Relaxed structures from a DFT study of interstitial H near the interface of Si3N4 on the polar faces of Al0.25Ga0.75N

They can include metastable forms and reference structures, such as a clean host or a free molecule. Learned potentials proposed many of the starting structures, and made any amorphous part.

A periodic cell (Al40Ga110H43N292Si100, net moment 1 μB), relaxed in HSE06:
585
Lattice="11.0371 11.4701 0 -11.9201 11.4701 0 -0.3003 -0.2072 23.7841" pbc="T T T"
H -4.167 10.308 0.019
H 7.295 10.315 0.016
N 0.039 6.633 0.536
N -1.721 12.673 0.473
N 9.757 12.672 0.468
N -0.404 18.104 0.531
N -2.305 4.41 0.677
N -2.748 15.882 0.675
N 0.751 3.525 0.834
N 2.124 8.901 0.846
N -0.913 9.682 0.829
N -7.173 11.078 0.767
N 4.304 11.078 0.77
N -4.927 13.451 0.797
N 6.551 13.451 0.796
N -8.088 14.187 0.829
N 3.39 14.186 0.833
N 0.309 14.996 0.836
N -5.832 16.498 0.762
N 5.65 16.498 0.766
N 1.685 20.37 0.838
N -1.356 21.152 0.82
N -3.17 7.373 0.921
N -6.23 8.041 0.912
N 5.244 8.043 0.912
N -3.616 18.844 0.916
N 3.1 5.808 0.96
N -4.003 10.42 1.007
N 7.472 10.421 1.002
N -10.282 11.887 0.951
N 1.196 11.887 0.956
N 2.662 17.276 0.957
Ga -3.176 13.969 1.243
Ga 8.302 13.97 1.242
Ga -1.336 7.859 1.337
Al -2.223 10.97 1.321
Al 9.253 10.97 1.313
Ga -1.781 19.33 1.33
Al 0.407 1.68 1.351
Ga -0.527 4.873 1.395
Ga -3.643 5.574 1.444
Ga 1.789 7.052 1.375
Al 0.841 10.19 1.425
Ga -5.379 11.743 1.418
Ga 6.098 11.745 1.419
Ga -8.555 12.365 1.431
Ga 2.923 12.365 1.436
Al -0.034 13.15 1.355
Ga -6.232 14.661 1.394
Ga 5.248 14.661 1.397
Ga -0.97 16.344 1.392
Ga -4.088 17.045 1.44
Ga 1.349 18.521 1.367
Al 0.4 21.66 1.416
Ga 2.579 4.096 1.456
Al 4.763 6.27 1.453
Ga -4.487 8.63 1.545
Ga 6.987 8.633 1.541
Ga -7.574 9.329 1.489
Ga 3.902 9.331 1.495
Ga 2.139 15.566 1.458
Al 4.325 17.738 1.453
N -2.684 2.515 3.248
N -2.246 10.936 3.237
N 9.231 10.936 3.228
N 0.361 1.757 3.264
N -0.512 4.846 3.306
N -1.372 7.84 3.296
N 0.866 10.074 3.331
N -0.08 13.224 3.271
N -3.125 13.984 3.25
N -0.954 16.313 3.303
N -1.815 19.308 3.288
N 0.425 21.544 3.321
N 2.578 4.054 3.402
N -3.648 5.546 3.366
N -6.647 6.326 3.372
N 4.829 6.328 3.373
N 1.736 7.112 3.372
N 6.95 8.613 3.447
N -7.574 9.319 3.413
N 3.901 9.32 3.419
N -5.388 11.673 3.366
N 6.088 11.674 3.366
N -8.42 12.425 3.375
N 3.056 12.423 3.382
N -6.255 14.79 3.353
N 5.224 14.79 3.355
N 2.138 15.522 3.403
N -4.093 17.014 3.362
N 1.297 18.579 3.361
N -4.524 8.611 3.452
Ga -1.377 1.242 3.935
Al 3.044 5.828 3.92
Ga -0.927 9.645 3.933
Ga -10.229 11.919 3.903
Ga 1.251 11.915 3.917
Ga -1.818 12.711 3.94
Ga -4.919 13.481 3.924
Ga 6.561 13.481 3.926
Ga -2.715 15.755 3.947
Al 2.606 17.296 3.915
Ga -1.369 21.116 3.922
Ga 0.806 3.52 3.963
Ga -2.272 4.284 3.951
Ga -0.029 6.605 3.994
Ga -3.143 7.338 3.98
Al -6.257 8.076 4.011
Al 5.219 8.078 4.014
Al 2.144 8.852 3.999
Ga -4.021 10.433 3.968
Ga 7.457 10.434 3.965
Ga -7.129 11.142 4.029
Ga 4.35 11.142 4.035
Ga -8.014 14.224 3.984
Ga 3.468 14.222 3.989
Ga 0.366 14.988 3.961
Al -5.83 16.524 3.972
Al 5.653 16.523 3.975
Ga -0.468 18.074 3.982
Ga -3.59 18.81 3.969
Al 1.705 20.32 3.985
N 3.005 5.84 5.847
N 2.568 17.306 5.842
N -1.375 1.224 5.883
N 0.78 3.542 5.916
N -2.22 4.294 5.899
N -5.362 5.037 5.86
N -0.025 6.554 5.944
N -3.136 7.354 5.915
N -6.276 8.123 5.889
N 5.198 8.126 5.893
N -9.3 8.842 5.882
N 2.172 8.848 5.901
N -0.936 9.646 5.883
N -4.049 10.451 5.92
N 7.428 10.451 5.913
N -10.217 11.933 5.872
N 1.262 11.925 5.891
N -1.816 12.692 5.893
N -4.926 13.424 5.897
N 6.554 13.423 5.896
N -8.019 14.219 5.925
N 3.463 14.214 5.93
N 0.342 15.005 5.916
N -2.663 15.764 5.897
N -5.809 16.508 5.857
N -0.46 18.016 5.929
N -3.585 18.823 5.902
N -1.376 21.113 5.87
N -7.103 11.126 5.979
N 4.377 11.125 5.985
Ga 0.39 1.733 6.55
Ga -2.709 2.491 6.514
Ga 2.573 4.048 6.519
Al -0.492 4.796 6.525
Ga -3.596 5.55 6.502
Ga -6.695 6.314 6.511
Ga 4.779 6.318 6.514
Al 1.728 7.089 6.492
Ga -1.358 7.868 6.535
Ga -4.494 8.638 6.503
Ga 6.982 8.644 6.501
Al -7.574 9.359 6.515
Al 3.902 9.362 6.527
Ga -10.628 10.144 6.516
Ga 0.839 10.141 6.548
Ga -2.261 10.911 6.542
Ga 9.218 10.914 6.533
Al -5.366 11.679 6.527
Al 6.116 11.68 6.533
Ga -3.153 13.962 6.509
Ga -6.247 14.724 6.529
Ga 5.238 14.722 6.536
Ga 2.137 15.515 6.516
Al -0.929 16.261 6.514
Ga -4.043 17.022 6.491
Al 1.291 18.557 6.478
Ga -1.802 19.327 6.505
Ga -8.462 12.432 6.554
Ga 3.022 12.427 6.567
Ga -0.048 13.2 6.553
N -0.484 4.784 8.421
N -3.64 5.544 8.437
N 1.732 7.09 8.383
N -4.521 8.62 8.447
N 6.955 8.623 8.445
N -7.54 9.322 8.405
N 3.932 9.327 8.419
N -5.374 11.682 8.431
N 6.108 11.683 8.434
N -0.919 16.241 8.412
N -4.089 17.012 8.43
N 1.298 18.556 8.37
N -1.809 19.34 8.437
N 0.426 1.694 8.515
N -2.713 2.491 8.451
N 2.618 4.005 8.479
N -6.641 6.309 8.471
N 4.834 6.312 8.475
N -1.365 7.904 8.476
N -10.595 10.19 8.473
N 0.854 10.183 8.521
N -2.259 10.908 8.494
N 9.229 10.902 8.475
N -8.485 12.469 8.516
N 2.994 12.462 8.529
N -0.015 13.158 8.525
N -3.156 13.964 8.453
N -6.282 14.749 8.489
N 5.201 14.747 8.493
N 2.18 15.469 8.477
Ga -2.273 4.291 9.043
Ga -0.033 6.593 9.028
Ga -3.156 7.35 9.018
Al -6.244 8.084 9.023
Al 5.233 8.087 9.03
Ga -2.714 15.77 9.018
Al -5.811 16.497 9.047
Ga -0.464 18.053 8.999
Ga -3.604 18.823 8.993
Ga -1.382 1.221 9.119
Ga 0.847 3.507 9.128
Al -5.361 5.026 9.052
Ga 3.027 5.81 9.091
Ga -9.31 8.853 9.094
Ga 2.163 8.851 9.11
Ga -4.044 10.402 9.08
Ga 7.447 10.411 9.098
Ga -7.16 11.129 9.054
Ga 4.333 11.13 9.078
Al -10.194 11.92 9.147
Ga -1.823 12.698 9.105
Ga -4.934 13.463 9.088
Ga 6.554 13.46 9.104
Al -8.018 14.225 9.097
Al 3.468 14.22 9.101
Ga 0.416 14.97 9.121
Ga 2.594 17.276 9.082
Ga -1.323 21.133 9.106
Ga -0.911 9.686 9.188
Al 1.289 11.914 9.167
N -5.344 5.001 10.945
N -3.128 7.374 10.926
N -6.253 8.082 10.912
N 5.223 8.08 10.92
N -2.716 15.774 10.949
N -5.786 16.465 10.945
N -0.437 18.067 10.938
N -3.571 18.839 10.915
N -1.396 1.286 11.047
N -2.28 4.295 10.97
N 2.973 5.839 11.039
N -0.013 6.634 10.953
N -4.042 10.408 11.045
N -7.204 11.045 10.995
N 4.285 11.046 11.023
N -8.013 14.233 10.999
N 3.468 14.229 11
N 2.535 17.3 11.03
N 0.828 3.496 11.119
N -9.27 8.791 11.065
N 2.184 8.802 11.08
N 7.453 10.416 11.05
N -10.222 11.917 11.072
N 1.257 11.913 11.09
N -1.845 12.76 11.051
N -4.876 13.447 11.062
N 6.604 13.449 11.073
N 0.391 14.947 11.123
N -1.256 21.11 11.053
N -0.916 9.749 11.208
Ga -0.508 4.854 11.532
Ga -0.936 16.303 11.504
Ga -1.796 19.341 11.473
Al 0.354 1.7 11.646
Al -2.679 2.547 11.616
Ga -3.609 5.61 11.586
Ga -6.685 6.271 11.552
Ga 4.789 6.27 11.557
Ga -1.375 7.893 11.604
Ga -4.485 8.59 11.561
Ga 6.997 8.617 11.554
Al -7.535 9.263 11.589
Al 3.934 9.263 11.597
Ga -5.45 11.632 11.588
Ga 6.059 11.635 11.633
Al -0.077 13.163 11.643
Al -3.129 14.04 11.572
Ga -6.25 14.692 11.625
Ga 5.236 14.698 11.628
Ga -4.054 17.081 11.553
Al 1.673 7.067 11.678
Ga -2.341 11.02 11.746
Ga -8.442 12.432 11.691
Ga 3.049 12.431 11.705
Al 1.249 18.535 11.655
Ga 2.602 4.054 11.778
Ga -10.53 10.108 11.816
Ga 9.255 10.946 11.807
Ga 2.175 15.517 11.774
Ga 0.947 10.111 11.866
H 0.292 1.583 13.23
H -0.204 12.977 13.223
H -8.191 12.59 13.28
H 3.253 12.622 13.298
N -2.576 2.963 13.425
N 6.952 8.265 13.444
N -5.831 11.486 13.421
N -2.974 14.422 13.382
N -1.118 16.687 13.443
N -0.691 5.205 13.459
N -3.41 5.785 13.502
N -6.484 6.125 13.454
N 5.015 6.096 13.459
N -1.492 7.822 13.498
N -4.502 8.294 13.454
N 5.623 11.555 13.463
N -3.79 17.263 13.473
N 0.966 18.629 13.543
N -1.913 19.311 13.488
N 1.384 7.16 13.551
N -7.42 8.708 13.552
N 4.044 8.69 13.558
N 2.94 4.282 13.659
N -6.359 14.606 13.729
N 5.092 14.647 13.713
N 2.49 15.767 13.656
N -9.931 9.822 13.815
N 1.559 9.839 13.822
N -2.906 11.481 13.807
H -1.73 20.282 13.763
H -0.031 4.54 13.889
Si -2.34 4.58 13.942
H -7.209 9.645 13.931
H 4.256 9.622 13.948
H 6.064 14.877 13.946
Si -2.756 16.034 13.926
H -0.456 16.012 13.876
Si -3.088 7.422 14.009
Si -5.993 7.629 14.04
Si 5.46 7.614 14.045
N 8.469 11.608 14.013
H -5.39 14.852 13.953
Si -3.6 18.873 14.022
Si -0.223 6.844 14.117
Si -0.589 18.254 14.139
Si -7.382 16.118 14.216
Si 4.092 16.144 14.208
H 0.431 2.671 14.305
Si 2.368 8.354 14.318
H -0.001 14.121 14.302
Si 1.953 19.837 14.314
H -2.168 10.986 14.358
H 9.245 11.08 14.424
Si -6.329 12.817 14.444
Si -4.53 11.195 14.486
Si 5.085 12.874 14.472
Si 6.887 11.298 14.584
Si -3.088 13.196 14.564
Si 8.32 13.262 14.669
N 0.543 3.404 15.019
N 0.097 14.876 14.992
Si 2.162 3.914 15.126
Si -10.587 10.621 15.107
Si 0.883 10.612 15.116
N -4.67 12.865 15.139
Si 1.724 15.38 15.12
N 6.7 12.968 15.238
N -10.414 12.289 15.385
N 1.056 12.287 15.39
N -0.822 10.652 15.54
N -1.252 22.119 15.537
N -2.275 4.344 15.612
N -2.715 15.803 15.591
N -3.02 7.866 15.717
N -8.561 14.221 15.707
N 2.912 14.214 15.706
N -3.46 19.373 15.696
N -1.404 1.876 15.833
N -5.795 7.664 15.753
N 5.677 7.666 15.757
N -4.898 10.189 15.79
N 6.519 10.203 15.809
N -7.273 11.948 15.767
N 4.159 11.94 15.795
N -1.834 13.316 15.769
N -0.391 6.801 15.872
N -7.225 16.31 15.948
N 4.232 16.315 15.945
N -0.84 18.268 15.863
Si -0.863 3.485 16.044
N -8.675 8.053 16.003
N 2.796 8.059 16.009
Si -1.31 14.932 16.025
Si -0.126 0.82 16.139
Si -0.561 12.278 16.144
Si -8.912 12.662 16.145
H -2.446 5.13 16.224
Si 2.548 12.658 16.163
H -2.874 16.59 16.204
N 1.482 16.734 16.246
N 1.94 5.265 16.256
Si -4.45 8.599 16.292
Si 7.006 8.627 16.29
Si -7.11 7.938 16.746
N -10.193 10.035 16.746
Si -1.681 7.59 16.753
Si 4.357 7.94 16.754
N 1.271 10.034 16.756
Si -6.218 10.877 16.776
Si 5.216 10.88 16.803
Si -7.397 14.819 16.841
Si 4.068 14.826 16.848
Si -2.129 19.072 16.755
H -5.519 13.529 16.922
H 5.925 13.532 16.919
Si 0.487 5.766 17.013
Si 0.037 17.22 17.018
Si 3.433 5.4 17.057
Si 2.977 16.88 17.052
Si -0.379 10.204 17.159
Si -0.802 21.681 17.157
Si -8.972 9.171 17.446
N -7.243 9.584 17.377
N 4.219 9.575 17.406
N -0.41 4.238 17.483
Si 2.489 9.165 17.456
N -0.866 15.691 17.467
N -6.242 13.835 17.577
N 5.212 13.839 17.594
H -4.676 6.06 17.701
H -5.121 17.531 17.69
N -1.19 8.921 17.799
N -9.34 12.837 17.79
N 2.104 12.854 17.8
N -1.623 20.394 17.788
N -0.15 0.318 17.865
N -2.086 6.442 17.949
N -0.606 11.789 17.866
N -2.533 17.912 17.933
N 4.045 6.709 17.953
N -4.407 8.778 18.007
N 7.078 8.78 18.005
N -5.085 11.601 18.032
N 6.38 11.603 18.043
N 3.594 18.185 17.951
N 3.489 4.013 18.062
N 3.025 15.495 18.059
H -9.909 12.106 18.188
H 1.536 12.125 18.202
N 0.596 6.759 18.448
N 0.148 18.225 18.437
H -3.195 13.623 18.55
H 8.322 13.625 18.489
Si -4.004 17.473 18.647
Si -3.555 6.002 18.655
Si -4.122 10.369 18.732
Si 7.352 10.377 18.732
Si -9.255 14.211 18.798
Si 2.211 14.222 18.806
Si -1.42 3.904 18.916
Si -1.87 15.367 18.911
N -1.832 2.221 18.987
Si -6.026 12.76 19.009
Si 5.448 12.767 19.015
N -2.28 13.688 18.985
N -3.13 4.439 19.204
Si -0.918 6.524 19.232
N -9.382 8.853 19.181
N 2.093 8.854 19.193
N -3.574 15.911 19.195
Si -1.366 17.995 19.226
Si -1.122 0.695 19.279
Si -1.569 12.161 19.285
N -2.515 10.68 19.361
N 8.964 10.683 19.352
Si -1.381 9.306 19.497
Si -1.825 20.78 19.489
Si -4.986 8.133 19.57
Si 6.49 8.136 19.568
Si 4.263 6.289 19.674
Si 3.82 17.759 19.67
N 1.295 3.041 19.829
Si 1.592 7.275 19.797
N -6.949 11.413 19.809
N 4.522 11.421 19.813
N 0.838 14.514 19.833
Si 1.149 18.746 19.787
N -0.553 4.992 19.943
N -1.002 16.462 19.93
N -8.111 13.771 19.978
N 3.352 13.784 19.989
N -6.505 16.385 20.028
N 4.969 16.388 20.027
N 2.555 5.871 20.131
N -3.99 6.87 20.105
N -6.594 7.934 20.117
N 4.884 7.935 20.12
N 2.107 17.342 20.125
N -4.434 18.341 20.096
N -1.59 7.782 20.178
N -4.849 9.761 20.171
N 6.627 9.763 20.169
N -5.53 13.965 20.221
N 5.941 13.967 20.23
N -2.039 19.255 20.164
Si -4.382 4.063 20.297
Si -4.824 15.535 20.293
N -0.038 9.899 20.448
Si -9.769 10.072 20.422
Si 1.707 10.073 20.43
N -9.79 11.797 20.358
N 1.684 11.799 20.365
N -0.478 21.368 20.438
Si 1.12 4.668 20.473
Si 0.671 16.141 20.473
Si -6.703 9.749 20.65
Si -7.033 14.846 20.611
Si 4.441 14.851 20.616
Si 4.771 9.754 20.651
Si -8.156 12.209 20.653
Si 3.316 12.218 20.656
Si 1.122 1.608 20.906
Si 0.676 13.079 20.912
N -0.495 0.941 20.999
H -0.395 10.711 20.963
N -0.941 12.412 21.003
H -0.833 22.182 20.953
Si -2.796 7.38 21.325
Si -3.24 18.852 21.318
H -0.305 19.7 21.346
N 0.689 7.37 21.408
H 0.142 8.229 21.358
N 0.24 18.84 21.395
N -8.347 9.896 21.515
N 3.13 9.896 21.521
Si -4.226 10.098 21.768
Si 7.252 10.1 21.766
N -4.137 4.329 22.035
N -3.554 11.752 22.025
N 7.926 11.752 22.019
N -4.579 15.8 22.031
N 0.769 4.834 22.186
N -1.941 6.036 22.218
N -3.29 8.748 22.178
N 8.189 8.749 22.171
N 0.319 16.307 22.183
N -2.386 17.507 22.211
N -5.956 10.154 22.252
N 5.522 10.159 22.252
H 7.122 12.302 22.339
N -7.859 12.415 22.33
N 3.617 12.418 22.333
N -7.418 15.118 22.266
N 4.06 15.123 22.273
Si -1.672 1.259 22.377
N 1.663 2.302 22.394
N -1.374 3.039 22.382
H -6.017 6.143 22.397
H 5.456 6.143 22.394
H -4.358 12.298 22.352
Si -2.116 12.728 22.382
N 1.219 13.776 22.398
N -1.818 14.509 22.383
Si -0.174 6.243 22.498
Si -0.62 17.716 22.494
Si -2.526 4.409 22.689
Si -2.969 15.88 22.688
Si -7.433 10.833 22.802
Si 4.044 10.835 22.805
Si -6.163 16.223 22.792
Si 5.318 16.224 22.797
Si 0.364 3.354 22.896
Si -8.504 13.887 22.893
Si 2.975 13.889 22.897
Si -0.08 14.825 22.898
H 1.892 8.682 23.61
H -1.26 9.457 23.591
H 1.455 20.152 23.602
H -1.704 20.928 23.583
H -3.523 7.326 23.696
H -6.497 7.883 23.677
H 4.971 7.886 23.677
H -3.97 18.797 23.691
